Relaxed structures: Fd-3m Fe3O4(110) on Pm-3m MgAg(110)

1 cell of Fe3O4(110) on 3 of MgAg(110), with [1-10] along [1-11]; the film is strained by −3.4% and −3.4% in the plane and +3.7% along its normal. The learned potential PET-MAD placed the film on the substrate, for up to three pairs of terminations. DFT then relaxed up to 6 Å on each side of the interface, with the rest of the substrate held and the rest of the film rigid, and the same atoms of each slab alone.

The interface (15 Ag, 24 Fe, 15 Mg and 32 O atoms), relaxed in r2SCAN+rVV10:
86
Lattice="3.2858 4.6468 0 -6.5716 4.6468 0 0 0 35.84" pbc="T T F"
Mg 0.001 0.001 6.759
Mg -3.285 4.648 6.759
Mg 0.001 4.648 6.759
Ag -1.642 2.325 6.975
Ag 1.644 2.325 6.975
Ag -1.642 6.972 6.975
Ag -4.929 4.645 9.116
Ag -1.643 4.645 9.116
Ag 1.643 4.645 9.116
Mg 0.001 2.321 9.191
Mg -3.285 6.968 9.191
Mg 0.001 6.968 9.191
Mg 0 0 11.455
Ag -1.643 2.323 11.455
Ag 1.643 2.323 11.455
Mg -3.286 4.647 11.455
Mg 0 4.647 11.455
Ag -1.643 6.97 11.455
Mg 0.07 2.418 13.759
Ag -4.929 4.652 13.772
Mg -0.07 6.887 13.768
Mg -3.287 6.972 13.757
Ag -1.815 4.576 13.877
Ag 1.822 4.726 13.887
Ag -1.631 2.321 15.931
Mg -0.008 4.653 15.934
Ag -4.803 6.417 15.986
Ag -1.793 7.547 15.987
Mg 2.738 4.59 16.732
Mg -2.764 4.697 16.703
O 1.789 3.531 18.204
O -1.768 5.739 18.171
O 0.046 1.008 18.328
O -3.317 3.623 18.315
Fe 0.037 2.882 18.381
Fe -4.922 4.638 18.398
Fe -0.017 6.396 18.379
Fe -3.273 6.959 18.371
Fe -2.446 4.661 19.844
O -4.085 5.807 19.841
O -2.464 8.112 19.841
O -0.821 3.502 19.896
Fe 2.468 4.614 19.861
O 0.839 5.776 19.896
O -0.059 1.095 21.419
Fe -1.63 2.312 21.353
O -3.2 3.533 21.412
O 1.672 3.549 21.371
Fe 0.009 4.635 21.419
O -1.648 5.724 21.365
Fe -4.878 6.345 21.421
Fe -1.666 7.574 21.417
O -0.801 3.459 22.872
Fe -2.429 4.622 22.924
Fe 2.457 4.65 22.93
O 0.828 5.815 22.867
O -4.077 5.793 23.006
O -2.467 8.124 23.004
O 0.015 1.084 24.456
Fe 0.015 2.893 24.456
O -3.271 3.539 24.456
O 1.72 3.495 24.456
Fe -4.913 4.635 24.456
O -1.69 5.775 24.456
Fe 0.015 6.378 24.456
Fe -3.271 6.959 24.456
O -4.061 5.775 25.925
O -2.48 8.142 25.925
O -0.837 3.495 26.041
Fe -2.449 4.635 25.983
Fe 2.48 4.635 25.983
O 0.868 5.775 26.041
O -0.047 1.128 27.51
Fe -1.628 2.312 27.51
O -3.208 3.495 27.51
O 1.658 3.539 27.51
Fe 0.015 4.635 27.51
O -1.628 5.731 27.51
Fe -4.913 6.378 27.51
Fe -1.628 7.539 27.51
O -0.837 3.495 28.98
Fe -2.449 4.635 29.038
Fe 2.48 4.635 29.038
O 0.868 5.775 28.98
O -4.061 5.775 29.095
O -2.48 8.142 29.095

The strained slab of Fd-3m Fe3O4(110) alone (24 Fe and 32 O atoms), relaxed in r2SCAN+rVV10:
56
Lattice="3.2858 4.6468 0 -6.5716 4.6468 0 0 0 24" pbc="T T F"
O 0.095 0.999 6.527
O 1.844 3.467 6.534
O -3.37 3.643 6.525
O -1.829 5.822 6.536
Fe -4.925 4.641 6.686
Fe -3.276 6.969 6.699
Fe 0.197 2.78 6.895
Fe -0.181 6.507 6.893
Fe -2.436 4.599 7.983
Fe 2.449 4.684 7.987
O -0.86 3.51 8.229
O -4.035 5.758 8.163
O 0.874 5.774 8.229
O -2.521 8.17 8.166
O -0.063 1.111 9.635
O -3.208 3.527 9.634
Fe -1.635 2.319 9.742
O 1.678 3.585 9.668
Fe 0.008 4.642 9.704
O -1.662 5.701 9.669
Fe -4.89 6.371 9.677
Fe -1.665 7.559 9.681
O -0.808 3.481 11.166
Fe -2.471 4.641 11.182
Fe 2.484 4.643 11.182
O 0.824 5.803 11.165
O -4.111 5.805 11.282
O -2.445 8.125 11.283
O 0.007 1.091 12.735
Fe 0.007 2.899 12.735
O -3.279 3.546 12.735
O 1.712 3.502 12.735
Fe -4.921 4.642 12.735
O -1.698 5.782 12.735
Fe 0.007 6.384 12.735
Fe -3.279 6.965 12.735
O -4.069 5.782 14.204
O -2.488 8.149 14.204
O -0.845 3.502 14.32
Fe -2.457 4.642 14.262
Fe 2.472 4.642 14.262
O 0.86 5.782 14.32
O -0.055 1.135 15.79
Fe -1.636 2.318 15.79
O -3.217 3.502 15.79
O 1.65 3.546 15.79
Fe 0.007 4.642 15.79
O -1.636 5.738 15.79
Fe -4.921 6.384 15.79
Fe -1.636 7.546 15.79
O -0.845 3.502 17.259
Fe -2.457 4.642 17.317
Fe 2.472 4.642 17.317
O 0.86 5.782 17.259
O -4.069 5.782 17.375
O -2.488 8.149 17.375

The interface (15 Ag, 24 Fe, 15 Mg and 32 O atoms), relaxed in r2SCAN+rVV10:
86
Lattice="3.2858 4.6468 0 -6.5716 4.6468 0 0 0 35.84" pbc="T T F"
Mg 0.001 0.001 6.833
Mg -3.285 4.648 6.833
Mg 0.001 4.648 6.833
Ag -1.642 2.325 7.049
Ag 1.644 2.325 7.049
Ag -1.642 6.972 7.049
Ag -4.929 4.645 9.19
Ag -1.643 4.645 9.19
Ag 1.643 4.645 9.19
Mg 0.001 2.321 9.264
Mg -3.285 6.968 9.264
Mg 0.001 6.968 9.264
Mg 0 0 11.529
Ag -1.643 2.323 11.529
Ag 1.643 2.323 11.529
Mg -3.286 4.647 11.529
Mg 0 4.647 11.529
Ag -1.643 6.97 11.529
Mg 0.086 2.365 13.702
Mg -3.371 6.917 13.696
Mg 0.001 6.954 13.855
Ag -1.653 4.629 14.116
Ag -4.99 4.62 14.187
Ag 1.715 4.65 14.176
Ag -1.331 2.308 15.843
Ag -1.951 6.942 15.828
Ag -4.929 6.949 16.056
Mg -3.213 4.19 16.73
Mg -0.079 5.047 16.703
Mg -3.283 9.269 16.803
O 0.725 1.158 18.223
O -4.027 8.069 18.204
Fe -0.748 2.278 18.347
O -2.357 3.391 18.349
O -0.941 5.829 18.329
Fe -2.556 6.945 18.316
Fe 1.737 3.976 19.815
Fe -1.645 4.625 19.826
Fe -5.025 5.237 19.82
Fe -0.016 6.924 19.79
O -1.648 1.175 19.872
O -0.034 3.447 19.877
O -3.261 5.775 19.885
O -1.646 8.038 19.883
Fe -0.815 2.293 21.33
O -2.433 3.42 21.294
O -0.831 5.782 21.304
Fe -2.464 6.915 21.337
O 0.795 1.143 21.436
O -4.086 8.071 21.428
O -1.566 1.168 22.91
O -0.017 3.376 22.888
Fe -3.222 3.974 22.887
Fe -0.043 5.226 22.887
O -3.252 5.823 22.878
Fe -4.915 6.93 22.923
O -1.699 8.038 22.907
Fe -3.281 9.242 22.894
O 0.803 1.137 24.366
Fe -0.809 2.276 24.424
Fe -2.452 6.923 24.424
O -4.064 8.063 24.366
O -2.421 3.416 24.481
O -0.84 5.783 24.481
O -1.631 1.18 25.951
O -0.05 3.416 25.951
Fe 1.655 4.019 25.951
Fe -1.631 4.6 25.951
Fe -4.916 5.181 25.951
O -3.211 5.783 25.951
Fe 0.012 6.923 25.951
O -1.631 8.019 25.951
O -2.421 3.416 27.421
O -0.84 5.783 27.421
O 0.803 1.137 27.536
Fe -0.809 2.276 27.478
Fe -2.452 6.923 27.478
O -4.064 8.063 27.536
O -1.569 1.137 29.006
O 0.012 3.372 29.006
Fe -3.273 4.019 29.006
Fe 0.012 5.181 29.006
O -3.274 5.827 29.006
Fe -4.916 6.923 29.006
O -1.693 8.063 29.006
Fe -3.274 9.247 29.006

The strained slab of Fd-3m Fe3O4(110) alone (24 Fe and 32 O atoms), relaxed in r2SCAN+rVV10:
56
Lattice="3.2858 4.6468 0 -6.5716 4.6468 0 0 0 24" pbc="T T F"
O 0.782 1.129 6.684
O -4.064 8.058 6.685
O -2.192 3.248 6.757
O -1.082 5.947 6.757
Fe -0.644 2.153 6.868
Fe -2.632 7.041 6.868
Fe -1.634 4.596 8.041
Fe 0.007 6.919 8.038
Fe 1.743 3.949 8.201
Fe -5.015 5.243 8.197
O -0.027 3.437 8.283
O -3.244 5.75 8.283
O 1.631 5.787 8.276
O -1.617 8.052 8.276
O -2.435 3.419 9.622
O -0.834 5.767 9.619
Fe -0.844 2.282 9.727
Fe -2.429 6.908 9.723
O 0.78 1.138 9.841
O -4.052 8.05 9.841
Fe -3.203 3.965 11.226
Fe -0.067 5.223 11.225
O -1.593 1.147 11.28
O -0.016 3.365 11.299
O -3.254 5.822 11.3
Fe -4.92 6.915 11.27
O -1.678 8.041 11.28
Fe -3.277 9.241 11.292
O 0.799 1.13 12.735
O -4.067 8.057 12.735
Fe -0.813 2.27 12.792
Fe -2.456 6.917 12.792
O -2.425 3.41 12.85
O -0.844 5.777 12.85
O -1.634 1.174 14.32
O -0.053 3.41 14.32
Fe 1.652 4.013 14.32
Fe -1.634 4.593 14.32
Fe -4.92 5.174 14.32
O -3.215 5.777 14.32
Fe 0.009 6.917 14.32
O -1.634 8.013 14.32
Fe -0.813 2.27 15.847
O -2.425 3.41 15.79
O -0.844 5.777 15.79
Fe -2.456 6.917 15.847
O 0.799 1.13 15.905
O -4.067 8.057 15.905
O -1.572 1.13 17.375
O 0.009 3.366 17.375
Fe -3.277 4.013 17.375
Fe 0.009 5.174 17.375
O -3.277 5.821 17.375
Fe -4.92 6.917 17.375
O -1.696 8.057 17.375
Fe -3.277 9.24 17.375

The interface (15 Ag, 24 Fe, 15 Mg and 32 O atoms), relaxed in r2SCAN+rVV10:
86
Lattice="3.2858 4.6468 0 -6.5716 4.6468 0 0 0 38.4" pbc="T T F"
Mg 0.001 0.001 7.481
Mg -3.285 4.648 7.481
Mg 0.001 4.648 7.481
Ag -1.642 2.325 7.697
Ag 1.644 2.325 7.697
Ag -1.642 6.972 7.697
Ag -4.929 4.645 9.838
Ag -1.643 4.645 9.838
Ag 1.643 4.645 9.838
Mg 0.001 2.321 9.912
Mg -3.285 6.968 9.912
Mg 0.001 6.968 9.912
Mg 0 0 12.177
Ag -1.643 2.323 12.177
Ag 1.643 2.323 12.177
Mg -3.286 4.647 12.177
Mg 0 4.647 12.177
Ag -1.643 6.97 12.177
Mg -3.159 2.331 14.397
Mg -3.431 6.933 14.449
Mg -0.017 2.285 14.53
Ag -4.989 4.553 14.568
Ag -1.582 4.689 14.558
Ag 1.608 4.614 14.871
Ag -1.598 6.907 16.346
Ag 1.518 2.206 16.831
Ag -1.61 2.292 16.781
Mg -3.277 4.666 16.927
Mg -3.221 9.122 17.132
Mg -0.077 4.571 17.241
O 0.286 5.842 18.687
Fe -1.126 7.073 18.85
O -2.767 8.263 18.808
Fe -3.835 7.168 20.134
O -3.802 3.731 20.21
Fe -5.379 4.961 20.158
O -2.156 6.105 20.24
O -0.369 1.379 20.29
O 1.21 3.605 20.315
Fe 1.194 5.425 20.274
Fe -2.083 4.292 20.43
Fe 0.371 2.504 21.718
O -4.558 6.032 21.682
Fe -1.288 7.207 21.725
O -2.864 8.316 21.697
O 0.337 6.059 21.829
O -1.193 3.641 21.896
O -0.393 1.416 23.287
Fe -2.08 2.506 23.343
O -3.729 3.623 23.299
O 1.161 3.626 23.311
Fe 2.926 4.209 23.286
Fe -0.405 4.853 23.312
Fe -3.762 5.47 23.277
O -1.998 6.048 23.328
Fe 0.406 2.512 24.834
O -1.206 3.652 24.777
O 0.374 6.019 24.777
Fe -1.237 7.159 24.834
O -4.554 6.019 24.892
O -2.849 8.299 24.892
O -0.354 1.372 26.362
O 1.227 3.608 26.362
O -3.764 3.652 26.362
Fe -2.059 4.255 26.362
Fe -5.345 4.835 26.362
Fe 1.227 5.416 26.362
O -2.059 6.063 26.362
Fe -3.702 7.159 26.362
O -4.554 6.019 27.831
O -2.849 8.299 27.831
Fe 0.406 2.512 27.889
O -1.206 3.652 27.947
O 0.374 6.019 27.947
Fe -1.237 7.159 27.889
O -0.416 1.416 29.416
Fe -2.059 2.512 29.416
O -3.702 3.608 29.416
O 1.165 3.652 29.416
Fe 2.87 4.255 29.416
Fe -0.416 4.835 29.416
Fe -3.702 5.416 29.416
O -1.997 6.019 29.416
Fe 0.406 2.512 30.944
O -1.206 3.652 30.886
O -4.554 6.019 31.002

The strained slab of Fd-3m Fe3O4(110) alone (24 Fe and 32 O atoms), relaxed in r2SCAN+rVV10:
56
Lattice="3.2858 4.6468 0 -6.5716 4.6468 0 0 0 25.6" pbc="T T F"
O 0.233 5.975 6.659
Fe -1.206 6.991 6.833
O -2.773 8.097 6.76
Fe -5.499 4.785 8.098
Fe 1.115 5.355 8.09
Fe -3.837 7.138 8.111
O -3.869 3.633 8.17
O -2.195 5.987 8.191
O -0.42 1.264 8.264
O 1.176 3.522 8.278
Fe -2.215 4.226 8.604
Fe 0.355 2.395 9.633
O -4.602 5.919 9.622
Fe -1.289 7.075 9.694
O -2.883 8.187 9.686
O 0.325 5.933 9.767
O -1.192 3.51 9.918
Fe -3.776 5.345 11.203
O -0.399 1.297 11.263
Fe -2.094 2.353 11.304
O -3.736 3.492 11.28
O 1.152 3.499 11.282
Fe -0.392 4.74 11.278
O -2.007 5.921 11.302
Fe -3.664 8.741 11.263
O -1.213 3.523 12.742
O 0.367 5.89 12.742
Fe 0.398 2.383 12.8
Fe -1.245 7.03 12.8
O -4.561 5.89 12.858
O -2.856 8.17 12.858
O -0.361 1.243 14.327
O -3.771 3.523 14.327
O 1.22 3.479 14.327
Fe -2.066 4.126 14.327
Fe -5.352 4.707 14.327
Fe 1.22 5.287 14.327
O -2.066 5.934 14.327
Fe -3.709 7.03 14.327
O -4.561 5.89 15.797
O -2.856 8.17 15.797
Fe 0.398 2.383 15.855
O -1.213 3.523 15.912
O 0.367 5.89 15.912
Fe -1.245 7.03 15.855
O -0.423 1.287 17.382
Fe -2.066 2.383 17.382
O -3.709 3.479 17.382
O 1.158 3.523 17.382
Fe 2.863 4.126 17.382
Fe -0.423 4.707 17.382
Fe -3.709 5.287 17.382
O -2.004 5.89 17.382
Fe 0.398 2.383 18.909
O -1.213 3.523 18.852
O -4.561 5.89 18.967
